Relaxed structures: amorphous SiO2/HfO2 with an oxide layer of 75% Y and 25% Ca

Each slab has the added oxide between SiO2 below and HfO2 above. Learned potentials melted, quenched and relaxed it. DFT then relaxed only its middle, for up to 12 steps.

A slab (Ca2Hf24O107Si24Y6), relaxed in r2SCAN:
163
Lattice="10.5 0 0 0 10.5 0 0 0 29" pbc="T T F"
O 4.816 9.271 5.216
O 5.303 1.534 5.342
O 2.946 6.941 5.439
O 7.318 10.379 5.427
O 1.127 8.597 5.53
O 5.71 4.229 5.643
Si 5.718 0.02 5.79
O 1.994 0.681 5.859
O 5.503 6.865 5.924
Si 4.252 7.87 5.932
O 0.053 6.23 6.006
O 7.854 5.862 6.142
Si 1.434 7.113 6.125
O 9.991 10.393 6.133
Si 5.011 2.874 6.224
O 3.381 3.003 6.19
O 0.699 2.908 6.299
Si 8.499 0.38 6.439
O 8.59 2.023 6.417
Si 6.28 5.552 6.43
Si 1.025 9.971 6.358
Si 2.096 2.129 6.615
Si 9.253 5.872 6.974
Si 9.8 2.844 7.146
O 5.594 0.103 7.413
O 3.852 8.416 7.399
O 9.397 4.352 7.513
O 1.685 7.072 7.744
O 5.571 2.79 7.769
O 1.512 9.627 7.888
O 8.112 10.235 7.882
O 6.005 5.307 8.031
O 2.183 1.842 8.22
O 9.069 6.907 8.238
Si 2.499 8.381 8.28
O 10.091 1.973 8.483
Si 6.66 10.375 8.595
Si 5.738 3.947 8.908
O 6.331 8.86 9.083
Si 1.004 2.224 9.298
O 7.079 3.449 9.744
O 6.586 0.866 9.83
Si 8.764 6.834 9.845
O 2.826 8.129 9.805
O 0.994 3.755 9.868
O 4.518 3.961 9.963
O 7.158 6.569 10.229
Si 6.847 8.174 10.421
O 1.184 1.082 10.469
O 9.76 5.781 10.51
O 8.547 8.414 10.518
Si 7.116 2.125 10.751
Si 0.587 4.924 10.976
O 1.792 6.041 11.127
Si 2.094 7.654 11.191
O 3.619 10.335 11.191
O 0.808 8.541 11.434
O 8.461 1.681 11.489
Si 4.453 3.315 11.479
Si 2.43 0.89 11.58
O 3.136 2.34 11.613
O 5.847 8.711 11.557
O 5.836 2.481 11.758
Y 9.974 10.21 11.772
Si 4.397 9.229 12.106
O 3.396 7.923 12.227
O 0.353 4.22 12.393
O 4.1 4.427 12.547
O 1.6 0.449 12.876
O 8.963 9.495 13.454
O 4.61 9.944 13.539
Ca 4.537 6.238 13.67
Y 2.139 4.229 13.771
Ca 9.055 3.789 13.972
O 6.199 7.481 13.963
O 8.962 6.295 14.31
Hf 7.925 8.011 14.376
O 2.476 6.186 14.531
O 10.014 2.011 14.994
O 2.187 2.489 15.05
Si 5.358 10.214 14.998
Y 2.343 0.357 15.072
O 6.926 9.973 15.145
O 4.838 1.225 15.325
Y 9.163 0.182 15.436
O 0.269 4.529 15.376
O 4.319 4.555 15.422
O 0.605 9.711 15.552
O 7.322 3.371 15.708
O 4.382 9.206 15.905
Hf 5.447 3.09 16.078
Hf 9.953 6.212 16.065
O 8.558 8.071 16.319
Hf 0.746 2.792 16.474
Y 2.983 5.968 16.562
O 1.039 7.034 16.899
O 1.613 1.04 17.263
O 2.003 4.201 17.448
O 8.98 5.283 17.534
Si 4.445 8.877 17.547
Y 0.733 9.099 17.648
O 6.087 2.067 17.74
O 9.533 2.608 17.688
O 5.935 4.638 17.681
O 9.245 10.419 17.703
O 4.573 7.261 17.827
Hf 7.714 3.51 18.001
O 2.972 9.406 17.994
O 5.85 9.624 17.985
Hf 7.92 8.843 18.201
O 9.681 7.941 18.812
O 3.574 2.387 19.085
O 7.245 7.239 19.086
Hf 2.459 0.765 19.223
Hf 5.726 5.906 19.161
Hf 5.996 0.868 19.341
Hf 9.639 1.266 19.303
Hf 2.273 3.888 19.375
Hf 9.307 6.105 19.393
O 7.788 2.17 19.53
O 0.932 2.322 19.541
O 7.603 4.843 19.745
O 0.631 10.257 19.723
O 4 5.022 19.792
O 0.511 5.065 19.8
O 7.627 10.156 19.783
O 4.242 10.447 19.886
O 2.365 0.989 21.456
O 5.861 0.986 21.457
O 9.365 0.985 21.462
O 2.367 6.239 21.463
O 5.863 6.236 21.466
O 9.362 6.235 21.466
O 2.36 3.712 21.658
O 5.861 3.711 21.657
O 9.366 3.708 21.657
O 2.361 8.964 21.661
O 5.864 8.958 21.656
O 9.362 8.96 21.653
Hf 7.615 4.825 21.948
Hf 0.611 10.075 21.943
Hf 4.114 10.073 21.944
Hf 7.612 10.074 21.943
Hf 0.613 4.824 21.951
Hf 4.112 4.826 21.951
Hf 2.362 2.236 23.043
Hf 5.861 2.238 23.041
Hf 9.363 2.239 23.044
Hf 2.362 7.489 23.048
Hf 5.864 7.487 23.048
Hf 9.363 7.491 23.045
O 0.62 0.943 23.416
O 4.114 0.943 23.415
O 7.606 0.946 23.413
O 0.619 6.196 23.42
O 4.113 6.193 23.425
O 7.614 6.195 23.421
O 0.611 3.383 23.476
O 4.108 3.383 23.472
O 7.614 3.385 23.468
O 0.608 8.636 23.47
O 4.114 8.633 23.469
O 7.613 8.637 23.469

A slab (Ca2Hf24O107Si24Y6), relaxed in r2SCAN:
163
Lattice="10.5 0 0 0 10.5 0 0 0 29" pbc="T T F"
O 3.835 1.949 5.237
O 5.42 7.312 5.236
O 4.566 9.791 5.32
O 7.179 9.641 5.398
O 4.214 4.76 5.484
O 2.009 0.063 5.671
O 0.617 8.298 5.728
O 9.753 10.49 5.729
O 2.869 7.014 5.775
Si 5.799 8.831 5.802
Si 3.579 0.453 5.88
O 0.619 5.64 5.863
Si 4.319 6.324 5.98
O 7.817 1.751 6.087
Si 3.627 3.347 6.083
Si 8.202 0.136 6.21
Si 0.658 9.84 6.226
O 2.006 3.444 6.261
Si 1.352 7.005 6.324
O 9.778 3.491 6.371
Si 0.667 4.243 6.694
Si 8.435 2.931 7.071
O 5.976 8.555 7.395
O 3.978 0.544 7.458
O 4.425 3.103 7.479
O 7.401 4.099 7.594
O 4.625 6.351 7.582
O 0.725 9.852 7.834
O 8.092 10.269 7.804
O 1.272 7.04 7.957
Si 4.677 1.736 8.317
O 0.771 4.534 8.292
O 8.822 2.155 8.438
Si 5.634 7.336 8.408
O 6.238 1.427 8.641
O 9.278 5.992 8.579
Si 7.884 5.157 8.816
Si 7.788 0.97 8.852
Si 0.377 5.972 8.869
O 6.863 6.361 8.858
Si 1.02 9.527 9.4
O 3.984 2.025 9.731
O 4.967 8.008 9.7
O 2.585 9.219 9.741
O 0.253 0.268 10.196
O 0.297 8.292 10.204
O 7.888 4.423 10.264
O 8.017 0.534 10.359
O 0.781 5.816 10.402
Si 3.72 8.429 10.636
Si 9.404 0.286 11.12
Si 3.622 2.619 11.184
O 3.886 4.25 11.361
O 3.294 7.021 11.374
O 2.136 2.24 11.545
O 4.273 9.56 11.653
Si 8.085 4.866 11.838
Si 0.1 8.481 11.844
O 9.14 9.289 11.824
Si 0.414 5.613 11.951
O 7.632 6.36 12.141
O 4.641 1.768 12.222
O 9.689 4.606 12.181
Si 3.337 5.569 12.184
O 9.604 1.304 12.329
O 10.405 7.052 12.546
Si 4.892 0.181 12.664
O 1.805 5.239 12.669
O 1.131 9.362 12.675
O 7.288 3.832 12.812
O 6.454 10.287 12.9
Y 1.288 1.046 13.036
Y 7.303 8.186 13.215
O 4.22 5.736 13.522
Y 8.218 0.818 14.021
O 4.064 0.117 14.057
Si 7.202 3.607 14.428
O 1.982 2.459 14.515
O 6.435 2.17 14.597
O 8.463 9.255 14.664
O 5.831 7.803 14.754
O 10.296 0.815 14.913
Y 4.097 2.5 14.889
O 8.694 3.387 15.04
O 6.431 4.761 15.268
Hf 4.856 6.116 15.343
Y 0.187 2.703 15.721
Ca 10.455 9.272 15.706
Y 4.83 9.487 15.882
O 3.649 4.473 16.045
O 3.67 7.542 16.262
O 3.943 1.111 16.455
Ca 7.915 4.378 17.445
O 9.389 2.289 17.54
O 9.205 6.365 17.535
O 1.465 2.617 17.596
O 6.485 6.531 17.56
O 9.22 9.604 17.624
O 6.616 9.659 17.607
O 6.735 2.319 17.721
O 1.435 6.139 17.695
O 1.439 9.577 17.661
Hf 2.652 4.405 17.819
O 3.908 9.55 17.909
Hf 8.055 7.893 18.041
Hf 8.09 0.828 18.134
Hf 2.926 0.927 18.15
Hf 2.863 7.74 18.183
O 3.851 2.965 18.539
O 3.861 5.811 18.507
Hf 0.036 6.077 19.195
Hf 5.591 2.512 19.319
Hf 0.11 2.642 19.265
O 9.498 4.333 19.259
Hf 5.585 6.24 19.328
Hf 0.181 9.603 19.278
Hf 5.412 9.6 19.331
O 9.493 7.892 19.52
O 4.352 0.811 19.582
O 9.501 0.83 19.588
O 4.332 7.894 19.627
O 1.529 0.875 19.725
O 1.522 4.33 19.696
O 6.455 4.386 19.654
O 1.522 7.883 19.748
O 6.872 7.914 19.748
O 6.857 0.78 19.785
O 0.39 2.604 21.427
O 5.635 2.62 21.426
O 0.394 6.107 21.428
O 5.639 6.11 21.426
O 0.387 9.613 21.422
O 5.637 9.608 21.419
O 2.914 2.614 21.625
O 8.164 2.614 21.621
O 2.917 6.111 21.622
O 8.169 6.108 21.615
O 2.914 9.613 21.614
O 8.161 9.61 21.625
Hf 1.799 0.862 21.908
Hf 7.051 0.862 21.907
Hf 1.801 4.362 21.913
Hf 7.048 4.363 21.911
Hf 1.801 7.863 21.905
Hf 7.05 7.857 21.907
Hf 4.385 2.614 23.012
Hf 9.635 2.609 23.009
Hf 4.386 6.113 23.011
Hf 9.634 6.108 23.009
Hf 4.385 9.612 23.002
Hf 9.637 9.609 23.007
O 0.428 0.857 23.381
O 3.238 0.861 23.433
O 5.677 0.864 23.374
O 8.488 0.863 23.435
O 0.428 4.358 23.383
O 3.237 4.365 23.442
O 5.679 4.365 23.386
O 8.487 4.362 23.437
O 0.428 7.864 23.375
O 3.238 7.866 23.432
O 5.679 7.863 23.378
O 8.488 7.855 23.435

A slab (Ca2Hf24O107Si24Y6), relaxed in r2SCAN:
163
Lattice="10.5 0 0 0 10.5 0 0 0 29" pbc="T T F"
O 3.696 0.195 5.27
O 1.957 2.213 5.308
O 0.95 10.071 5.357
O 6.264 9.827 5.47
O 7.103 7.134 5.643
Si 2.177 0.62 5.73
O 6.562 4.452 5.738
O 9.173 5.46 5.734
O 8.821 9.131 5.653
O 1.336 4.87 5.824
O 0.394 7.495 5.985
Si 5.102 0.3 6.126
O 3.919 3.954 6.082
Si 7.304 8.705 6.098
Si 10.387 9.056 6.141
O 5.554 1.892 6.246
Si 2.313 3.588 6.174
Si 7.601 5.665 6.18
Si 0.138 5.901 6.335
Si 5.445 3.518 6.54
O 2.238 0.575 7.338
O 4.855 10.169 7.611
O 2.057 3.175 7.721
O 6.982 8.707 7.711
O 10.259 9.547 7.684
O 7.612 5.646 7.803
O 0.058 5.784 7.949
O 5.776 3.847 8.13
Si 1.889 1.726 8.406
O 4.657 7.613 8.516
Si 5.565 8.991 8.476
O 0.335 1.472 8.802
Si 6.919 4.729 8.934
Si 10.296 10.442 9.012
O 2.115 6.952 9.173
O 8.031 3.621 9.337
Si 0.903 5.862 9.346
O 8.677 0.022 9.416
O 2.7 1.991 9.778
Si 3.559 7.438 9.755
O 6.148 9.517 9.874
O 1.552 4.5 9.97
O 6.65 5.598 10.265
O 10.272 6.342 10.406
Si 7.678 9.71 10.397
O 0.518 9.821 10.362
O 3.588 8.883 10.463
O 8.383 8.267 10.559
O 6.526 1.953 10.668
Si 7.939 2.772 10.697
Si 2.408 3.31 10.711
O 3.957 6.406 10.926
O 9.262 1.996 11.033
O 3.895 3.851 11.191
Si 9.378 7.29 11.335
O 4.505 0.466 11.773
Si 7.142 5.332 11.813
Si 6.057 0.976 11.891
O 7.849 3.885 11.939
O 7.274 10.351 11.871
Si 4.164 5.26 12.023
Si 3.785 9.477 11.998
Si 0.644 9.592 12.007
O 1.707 2.823 12.067
O 8.356 6.368 12.245
O 10.38 8.126 12.306
O 2.203 9.555 12.423
O 5.711 5.277 12.582
Y 10.223 2.36 12.792
O 10.369 0.118 12.989
O 4.711 8.696 13.036
O 5.999 1.925 13.205
O 3.251 5.144 13.33
Ca 3.706 2.581 13.404
O 2.891 0.97 14.535
O 8.804 1.898 14.477
O 10.105 4.434 14.53
O 7.035 6.422 14.533
Y 6.052 8.407 14.787
O 7.003 10.464 14.891
Y 9.143 6.379 14.973
Hf 6.725 1.878 15.08
Y 9.255 10.278 15.14
Y 2.273 5.787 15.213
O 4.892 3.047 15.444
O 0.672 7.352 15.395
O 1.654 3.177 15.59
O 4.28 6.803 15.557
O 8.283 8.365 15.638
Si 2.013 1.55 15.695
Y 5.797 5.192 15.665
O 0.487 1.029 15.789
Hf 9.977 2.968 15.884
O 7.584 3.601 15.914
O 2.805 1.308 17.145
O 8.866 1.411 17.146
O 6.143 1.512 17.264
O 2.206 6.493 17.324
O 6.44 6.613 17.306
O 9.405 6.606 17.343
O 6.075 9.191 17.252
Hf 4.348 2.676 17.433
Hf 0.674 7.837 17.392
O 9.538 3.883 17.583
Ca 4.093 7.975 17.609
O 9.739 9.34 17.605
Hf 7.833 8.17 17.684
Hf 7.657 3.016 17.938
O 5.821 4.064 17.901
O 3.23 4.17 17.856
O 2.035 9.228 17.864
Hf 5.989 0.097 18.86
Hf 9.386 0.415 18.87
Hf 2.615 0.275 18.959
Hf 2.357 5.446 19.042
Hf 9.632 5.37 19.037
Hf 6.192 5.683 19.056
O 7.754 9.629 19.147
O 4.293 9.628 19.192
O 4.303 1.686 19.305
O 0.745 1.095 19.353
O 0.788 4.356 19.393
O 7.829 4.418 19.378
O 4.295 6.511 19.401
O 0.677 6.963 19.371
O 7.745 1.642 19.471
O 7.798 6.964 19.461
O 2.517 0.443 21.109
O 6.021 0.444 21.109
O 9.52 0.443 21.11
O 2.524 5.694 21.109
O 6.026 5.694 21.106
O 9.521 5.693 21.108
O 2.525 2.971 21.309
O 6.027 2.972 21.306
O 9.524 2.971 21.307
O 2.524 8.223 21.303
O 6.023 8.221 21.301
O 9.524 8.221 21.303
Hf 0.773 1.859 21.595
Hf 4.277 1.861 21.594
Hf 7.774 1.859 21.595
Hf 0.774 7.11 21.591
Hf 4.273 7.11 21.589
Hf 7.774 7.109 21.588
Hf 2.525 4.445 22.696
Hf 6.027 4.449 22.694
Hf 9.524 4.445 22.695
Hf 2.523 9.697 22.694
Hf 6.022 9.694 22.693
Hf 9.522 9.696 22.694
O 0.771 0.491 23.068
O 4.271 0.492 23.065
O 7.772 0.492 23.07
O 0.774 3.299 23.123
O 4.278 3.301 23.12
O 7.775 3.302 23.12
O 0.775 5.741 23.064
O 4.277 5.742 23.063
O 7.774 5.745 23.066
O 4.274 8.55 23.117
O 0.773 8.55 23.116
O 7.771 8.551 23.113

A slab (Ca2Hf24O107Si24Y6), relaxed in r2SCAN:
163
Lattice="10.5 0 0 0 10.5 0 0 0 29" pbc="T T F"
O 8.274 3.358 5.177
O 6.327 1.685 5.258
O 5.627 4.313 5.492
O 10.084 5.055 5.586
O 4.597 10.316 5.618
O 1.891 0.118 5.717
Si 6.782 3.162 5.749
O 0.167 2.249 5.891
Si 9.652 3.538 6.033
O 1.067 7.062 6.039
O 9.786 10.264 6.018
O 9.02 7.674 6.058
O 7.184 9.766 6.12
Si 5.993 0.391 6.186
O 3.303 5.57 6.333
O 3.271 8.268 6.258
Si 3.222 9.884 6.338
Si 0.534 0.724 6.42
Si 10.114 6.482 6.396
Si 8.67 9.215 6.549
Si 4.653 4.762 6.758
Si 2.508 6.942 6.75
O 6.888 3.154 7.377
O 4.352 3.371 7.594
O 9.363 3.619 7.616
O 5.704 0.952 7.71
O 5.41 5.811 7.724
O 3.261 10.345 7.89
O 0.81 0.624 8.05
O 9.987 6.098 7.988
Si 5.638 2.513 8.183
O 8.748 9.251 8.17
O 2.224 7.022 8.343
Si 9.175 4.836 8.655
O 6.569 7.898 8.668
Si 2.168 0.381 8.94
O 7.698 5.417 8.919
Si 6.348 6.304 8.924
Si 7.718 8.845 9.322
O 2.646 1.9 9.46
O 2.95 4.665 9.617
O 5.868 2.692 9.745
Si 2.393 6.187 9.751
O 9.764 4.293 10.029
O 7.029 10.11 10.059
O 1.84 9.93 10.193
O 5.544 6.297 10.304
Si 2.771 3.196 10.412
O 8.558 8.015 10.439
O 1.019 6.089 10.683
O 3.205 7.19 10.786
Si 0.307 4.65 11.182
Si 5.583 2.669 11.343
O 1.425 3.476 11.286
Si 4.758 7.273 11.361
O 5.165 8.848 11.376
O 3.973 2.943 11.477
Si 6.321 10.033 11.534
O 5.936 1.115 11.847
Y 1.392 8.574 11.785
O 6.325 3.974 11.998
Si 8.358 7.953 12.059
O 7.594 6.53 12.348
O 10.004 4.742 12.546
O 7.423 9.272 12.501
O 5.02 6.366 12.679
Si 6.417 5.449 12.815
O 9.792 8.178 12.762
O 2.894 8.773 13.178
Si 10.382 4.847 14.133
O 1.485 4.974 14.291
O 6.575 5.087 14.34
O 2.156 0.43 14.399
Si 3.377 9.801 14.361
O 4.858 10.389 14.357
Ca 1.837 2.638 14.831
O 9.606 6.108 14.794
O 9.987 3.588 15.103
Y 9.079 8.411 15.229
O 9.952 10.333 15.351
O 3.051 9.146 15.861
O 3.506 3.322 16.012
Y 4.979 4.938 15.963
Y 6.119 0.291 16.122
Y 8.137 4.785 16.056
O 7.129 8.874 16.07
Hf 1.205 10.165 16.135
O 6.603 3.11 16.236
Y 1.311 5.931 16.332
O 0.446 8.04 16.344
O 3.403 6.536 16.394
O 6.643 6.217 16.837
O 1.647 1.461 17.02
O 7.857 0.974 17.644
Ca 10.21 2.555 17.688
O 9.611 6.042 17.657
Hf 3.344 8.09 17.724
O 5.099 9.362 17.721
O 4.973 1.439 17.807
O 1.552 4.114 17.809
Hf 3.258 2.81 17.945
O 8.405 3.795 18.024
Hf 6.673 7.91 17.954
O 4.985 4.083 18.091
O 1.55 9.388 18.061
Hf 6.704 2.655 18.245
O 8.617 8.747 18.188
O 1.831 6.82 18.479
Hf 10.429 7.85 18.509
O 4.737 7.036 18.722
O 10.202 1.052 19.277
Hf 8.383 10.494 19.397
Hf 4.973 0.075 19.491
O 3.087 1.375 19.486
Hf 8.699 5.223 19.483
O 7.095 6.454 19.453
Hf 1.476 0.158 19.617
Hf 1.387 5.145 19.591
Hf 5.288 5.359 19.614
O 6.693 1.237 19.827
O 3.259 4.253 19.92
O 6.653 9.199 19.853
O 3.333 9.26 19.919
O 10.326 3.893 19.971
O 6.801 3.965 19.994
O 10.271 6.485 20.014
O 10.364 9.19 20.055
O 1.534 5.115 21.642
O 5.035 5.12 21.643
O 8.527 5.12 21.644
O 1.534 10.364 21.637
O 5.035 10.368 21.639
O 8.525 10.368 21.638
O 1.537 2.589 21.833
O 5.039 2.591 21.838
O 8.537 2.592 21.836
O 1.536 7.838 21.835
O 5.037 7.841 21.839
O 8.535 7.841 21.837
Hf 3.287 3.704 22.124
Hf 6.787 3.709 22.127
Hf 10.287 3.704 22.125
Hf 3.288 8.953 22.122
Hf 6.786 8.958 22.124
Hf 10.287 8.953 22.12
Hf 1.537 1.117 23.22
Hf 5.038 1.118 23.224
Hf 8.536 1.119 23.223
Hf 1.537 6.368 23.225
Hf 5.038 6.369 23.228
Hf 8.535 6.37 23.228
O 10.288 2.264 23.649
O 3.287 5.073 23.598
O 6.784 5.075 23.606
O 10.285 5.074 23.596
O 3.286 10.323 23.593
O 6.785 10.325 23.6
O 10.284 10.323 23.59
O 3.286 2.264 23.65
O 6.788 2.266 23.651
O 3.286 7.516 23.652
O 6.788 7.517 23.653
O 10.287 7.516 23.65

A slab (Ca2Hf24O107Si24Y6), relaxed in r2SCAN:
163
Lattice="10.5 0 0 0 10.5 0 0 0 29" pbc="T T F"
O 10.432 10.447 5.03
O 2.629 0.649 5.131
O 0.204 5.222 5.128
O 2.8 4.302 5.248
O 7.85 9.579 5.153
O 0.784 2.546 5.309
O 8.093 5.905 5.319
O 5.471 4.987 5.36
O 6.049 7.687 5.513
O 9.876 7.841 5.482
O 5.212 10.276 5.527
Si 1.084 0.961 5.612
Si 1.238 4.073 5.709
Si 9.383 9.387 5.723
O 4.524 2.376 5.843
Si 6.55 6.152 5.826
Si 9.622 6.257 5.829
Si 4.257 4.004 5.943
Si 6.425 9.243 5.911
Si 4.026 0.804 6
O 1.032 0.646 7.199
O 1.184 4.244 7.321
O 9.28 9.691 7.328
O 6.723 6.075 7.421
O 9.85 6.064 7.447
O 3.598 0.367 7.533
O 4.113 4.438 7.5
O 6.734 9.429 7.513
Si 2.177 0.593 8.322
Si 0.467 5.274 8.341
Si 8.024 10.09 8.277
O 7.815 1.216 8.367
O 5.628 2.714 8.647
O 2.38 2.074 8.892
Si 4.659 3.999 8.937
Si 6.622 6.268 9.038
O 1.449 6.164 9.196
Si 6.923 2.069 9.407
O 10.112 4.367 9.374
O 1.986 10.071 9.545
O 5.506 5.207 9.62
O 6.142 7.719 9.556
O 8.004 5.88 9.773
O 8.36 9.74 9.835
O 7.799 3.277 9.964
O 3.495 3.926 10.108
Si 8.773 4.525 10.231
Si 2.533 2.572 10.419
O 2.771 7.751 10.445
O 6.601 1.042 10.627
Si 1.561 6.717 10.726
Si 2.882 9.317 10.741
O 4.491 9.466 10.715
Si 5.591 8.278 11.004
O 1.124 2.507 11.102
O 3.674 1.713 11.243
Si 7.59 10.355 11.184
Ca 0.232 0.535 11.425
O 0.321 7.341 11.49
O 9.098 4.513 11.79
O 2.162 5.669 11.842
O 6.762 9.114 11.797
O 5.213 7.059 11.942
O 2.095 9.797 12.049
Y 4.225 5.234 12.129
O 8.615 0.399 12.281
Si 4.034 2.136 12.778
O 5.207 3.269 12.894
O 2.724 3.032 13.235
Si 9.297 4.412 13.381
Y 0.908 6.624 13.541
O 4.149 0.826 13.692
O 0.564 1.215 13.66
O 0.322 3.905 13.723
O 9.353 5.945 13.894
Si 1.317 2.639 13.966
O 8.211 3.447 14.047
O 2.887 7.721 14.219
Y 1.867 9.784 14.19
Ca 8.605 1.19 14.436
O 4.436 5.557 14.431
O 0.05 8.525 14.394
Y 8.503 7.742 14.847
Y 6.202 4.132 14.861
Si 3.395 6.535 15.217
Y 5.244 0.105 15.359
O 7.203 9.51 15.431
O 1.771 2.45 15.508
O 1.982 5.71 15.519
O 7.241 5.988 15.515
O 6.508 2.033 15.634
O 3.099 9.921 16.026
O 3.744 6.908 16.791
O 8.764 7.734 17.076
O 5.848 4.322 17.222
O 0.591 0.562 17.329
O 8.399 0.707 17.294
O 5.792 0.314 17.447
Hf 1.69 2.436 17.442
O 8.309 3.981 17.381
O 0.544 4.163 17.426
Hf 7.31 5.876 17.486
O 1.122 7.722 17.521
O 6.205 7.669 17.522
Hf 7.119 2.334 17.603
Hf 1.996 5.727 17.608
Hf 7.377 9.36 17.569
Hf 2.025 9.611 17.675
O 3.097 3.847 17.799
O 2.975 1.076 18.291
Hf 4.688 7.502 18.808
Hf 10.007 7.638 18.803
Hf 9.774 0.643 18.916
Hf 9.706 4.096 18.928
Hf 4.705 4.272 18.928
O 3.578 9.175 18.863
O 5.583 2.371 19.029
O 8.761 5.961 18.974
Hf 4.67 0.51 19.08
O 3.447 5.954 19.089
O 8.76 9.333 19.078
O 8.583 2.302 19.218
O 0.727 5.87 19.316
O 0.676 2.344 19.35
O 6.076 5.821 19.391
O 0.742 9.43 19.43
O 6.077 9.421 19.433
O 4.784 7.623 20.895
O 10.063 4.147 21.022
O 4.767 4.232 21.011
O 10.034 7.557 21.047
O 10.039 0.56 21.079
O 2.059 7.607 21.125
O 4.871 0.641 21.182
O 2.136 4.145 21.184
O 2.076 0.489 21.27
Hf 1.236 2.353 21.412
Hf 1.03 5.807 21.431
Hf 6.063 9.302 21.418
O 7.331 3.845 21.474
Hf 0.948 9.303 21.495
Hf 6.272 5.672 21.601
O 7.307 7.697 21.645
O 7.382 0.213 22.07
Hf 3.546 7.58 22.539
Hf 6.183 2.151 22.56
Hf 8.91 4.031 22.658
Hf 3.666 4.281 22.693
Hf 8.968 7.372 22.696
Hf 3.598 0.394 22.792
Hf 9.143 0.694 22.791
O 2.822 2.358 22.863
O 10.407 2.357 22.938
O 10.216 5.783 23
O 2.403 5.898 23.029
O 4.895 6.11 22.976
O 4.841 9.117 22.988
O 7.776 5.723 23.119
O 2.292 9.24 23.101
O 9.815 9.268 23.144
O 7.994 2.303 23.5
O 5.354 3.636 23.48
O 5.124 1.084 23.8

A slab (Ca2Hf24O107Si24Y6), relaxed in r2SCAN:
163
Lattice="10.5 0 0 0 10.5 0 0 0 29" pbc="T T F"
O 8.019 7.15 5.303
O 6.321 9.27 5.409
O 5.318 6.712 5.555
O 4.869 4.063 5.696
O 8.17 0.663 5.759
O 5.598 1.404 5.931
Si 6.573 7.713 5.881
O 0.346 6.641 5.951
O 3.066 2.214 6.109
Si 6.651 0.181 6.196
O 2.818 5.676 6.202
O 0.367 1.914 6.347
Si 4.449 5.534 6.296
Si 9.285 6.987 6.342
Si 4.62 2.615 6.428
O 8.524 3.012 6.528
Si 9.27 1.555 6.624
O 1.88 10.378 6.674
Si 1.857 1.486 6.906
Si 1.638 6.504 6.952
O 9.398 8.479 6.994
O 8.886 5.684 7.224
O 2.342 7.92 7.272
O 6.735 7.722 7.501
Si 8.494 4.187 7.641
O 6.513 10.289 7.794
O 9.37 0.597 7.947
O 4.791 5.529 7.891
Si 1.972 9.331 7.907
O 4.869 2.918 8.03
O 7.057 4.287 8.341
Si 9.541 9.507 8.25
O 1.124 5.967 8.419
O 2.27 1.735 8.494
Si 6.81 8.898 8.611
O 9.59 3.572 8.669
Si 5.484 4.293 8.686
O 0.569 9.319 8.744
O 3.149 9.835 8.899
O 8.325 9.021 9.204
Si 3.108 0.815 9.538
Si 0.452 6.084 9.898
O 5.853 8.998 9.916
O 4.642 0.972 10.082
O 9.334 5.889 10.121
O 5.224 4.526 10.236
Ca 9.57 1.957 10.33
O 0.754 7.537 10.579
O 1.167 4.938 10.829
O 2.256 0.76 10.915
Si 5.447 10.268 10.856
O 8.107 3.547 11.096
O 9.925 10 11.19
Si 8.547 5.071 11.292
Si 5.574 5.307 11.63
Si 0.209 8.677 11.633
O 6.581 0.425 11.745
O 7.148 5.809 11.683
O 4.739 6.715 11.685
O 4.189 9.467 11.788
Si 2.692 10.325 12.171
Si 0.835 4.807 12.41
O 1.618 9.165 12.434
O 9.682 5.055 12.576
O 8.87 1.605 12.699
Y 6.908 2.517 12.72
O 5.197 4.191 12.729
Si 4.773 7.991 12.682
O 9.762 8.01 12.759
O 1.265 3.386 13.007
Y 8.437 9.89 13.146
O 1.523 6.01 13.247
O 6.157 8.445 13.27
O 2.942 0.701 13.45
O 3.591 7.731 13.752
Y 3.411 2.955 14.031
O 5.367 2.039 14.316
Y 10.082 2.371 14.325
Si 2.529 6.645 14.401
O 10.12 0.136 14.611
Y 9.736 6.774 14.604
O 7.937 3.066 14.862
O 3.362 5.411 15.045
O 7.626 6.051 15.023
O 8.606 8.499 15.135
O 7.321 0.148 15.156
O 1.466 7.561 15.217
Y 1.857 9.905 15.171
O 1.547 1.844 15.297
Ca 6.372 8.048 15.538
O 10.119 4.536 15.602
Hf 6.552 1.835 15.851
O 3.975 9.634 15.877
Hf 7.99 4.646 16.222
O 3.417 3.076 16.277
Hf 9.048 10.03 16.332
O 6.154 3.879 16.655
Si 2.107 2.231 16.759
Hf 4.235 4.853 17.022
O 0.496 9.805 16.977
O 8.59 1.421 17.128
O 9.376 6.391 17.186
O 5.414 6.474 17.236
O 2.496 0.826 17.461
O 5.488 1.328 17.484
Hf 0.298 4.87 17.537
O 2.211 5.731 17.554
O 1.042 3.006 17.675
Hf 4.321 10.153 17.687
O 8.537 8.957 17.974
O 8.993 3.965 18.126
O 5.823 8.987 18.159
O 2.928 8.801 18.518
O 4.296 3.888 18.711
Hf 1.308 10.099 18.751
Hf 9.04 2.152 18.906
Hf 9.162 7.413 18.916
Hf 5.615 7.293 19.03
Hf 2.063 7.032 19.093
Hf 5.298 2.321 19.251
O 0.46 8.382 19.31
O 0.298 5.92 19.411
O 0.119 0.994 19.504
O 7.378 6.548 19.504
O 3.985 0.883 19.555
O 7.251 1.75 19.573
O 3.878 6.444 19.612
O 2.045 4.589 21.186
O 5.541 4.59 21.188
O 9.05 4.593 21.188
O 2.04 9.84 21.181
O 5.55 9.841 21.182
O 9.045 9.842 21.181
O 2.049 1.868 21.369
O 5.544 1.869 21.374
O 9.046 1.868 21.374
O 2.046 7.114 21.379
O 5.545 7.116 21.376
O 9.044 7.117 21.377
Hf 0.297 0.749 21.661
Hf 3.795 0.751 21.66
Hf 7.295 0.751 21.662
Hf 0.295 5.998 21.671
Hf 3.795 5.997 21.671
Hf 7.294 6.001 21.668
Hf 2.048 3.333 22.767
Hf 5.544 3.333 22.769
Hf 9.048 3.333 22.767
Hf 2.045 8.584 22.765
Hf 5.546 8.585 22.765
Hf 9.045 8.588 22.766
O 0.3 4.626 23.145
O 3.791 4.624 23.145
O 7.295 4.627 23.139
O 0.294 9.878 23.136
O 3.793 9.874 23.128
O 7.297 9.88 23.137
O 0.299 2.184 23.188
O 3.795 2.181 23.194
O 7.295 2.187 23.19
O 0.293 7.436 23.194
O 3.797 7.434 23.197
O 7.294 7.437 23.194
